Relaxed structures from a DFT study of the gas-phase ligand exchange ReF6 + Al(CH3)3 → Re(CH3)F5 + Al(CH3)2F

They can include metastable forms and fragments. Learned potentials proposed many of the starting structures.

A free molecule (6 F and 1 Re atoms, doublet), relaxed in ωB97X-D3(BJ):
7
pbc="F F F"
Re 0 0 0
F -0.532 1.151 -1.311
F -0.677 1.183 1.211
F -1.634 -0.849 -0.091
F 0.676 -1.183 -1.212
F 0.532 -1.151 1.311
F 1.634 0.85 0.091

A free molecule (1 C, 5 F, 3 H and 1 Re atoms, doublet), relaxed in ωB97X-D3(BJ):
10
pbc="F F F"
Re -0.092 0.574 0.529
C 0.038 -0.956 -0.87
H 1.081 -1.147 -1.145
H -0.403 -1.845 -0.394
H -0.535 -0.617 -1.747
F -1.389 -0.141 1.616
F 0.839 1.812 1.564
F 0.903 1.423 -0.788
F 1.121 -0.545 1.379
F -1.565 1.442 -0.143

The products' complex (1 Al, 3 C, 6 F, 9 H and 1 Re atoms, doublet), relaxed in ωB97X-D3(BJ):
20
pbc="F F F"
Re 1.362 -0.61 -1.001
F 3.176 -0.359 -0.847
F 2.03 -1.237 -2.627
F -0.653 -0.429 -0.375
F 0.653 0.694 -2.101
F 1.162 0.96 0.308
F 1.472 -1.473 0.645
Al -0.624 1.003 0.773
C -0.819 0.369 2.593
H -0.186 -0.512 2.789
H -1.863 0.087 2.814
H -0.54 1.148 3.323
C -1.482 2.532 -0.048
H -1.226 3.468 0.478
H -2.582 2.442 -0.017
H -1.187 2.653 -1.103
C 0.421 -2.471 -1.353
H 1.242 -3.194 -1.445
H -0.126 -2.367 -2.298
H -0.23 -2.705 -0.507

The reactants' complex (1 Al, 3 C, 6 F, 9 H and 1 Re atoms, doublet), relaxed in ωB97X-D3(BJ):
20
pbc="F F F"
Re -0.649 2.476 0.415
F -1.027 4.21 -0.038
F -1.306 2.771 2.108
F -2.287 1.941 -0.099
F 0.02 2.188 -1.269
F -0.273 0.699 0.909
F 1.007 2.924 0.96
Al 0.303 -1.168 -0.143
C -1.15 -1.037 -1.459
H -1.033 -0.197 -2.165
H -1.189 -1.956 -2.071
H -2.143 -0.945 -0.984
C 2.096 -0.513 -0.603
H 2.651 -0.164 0.286
H 2.085 0.308 -1.339
H 2.701 -1.325 -1.045
C 0.081 -2.357 1.398
H -0.953 -2.357 1.784
H 0.314 -3.402 1.122
H 0.751 -2.095 2.234
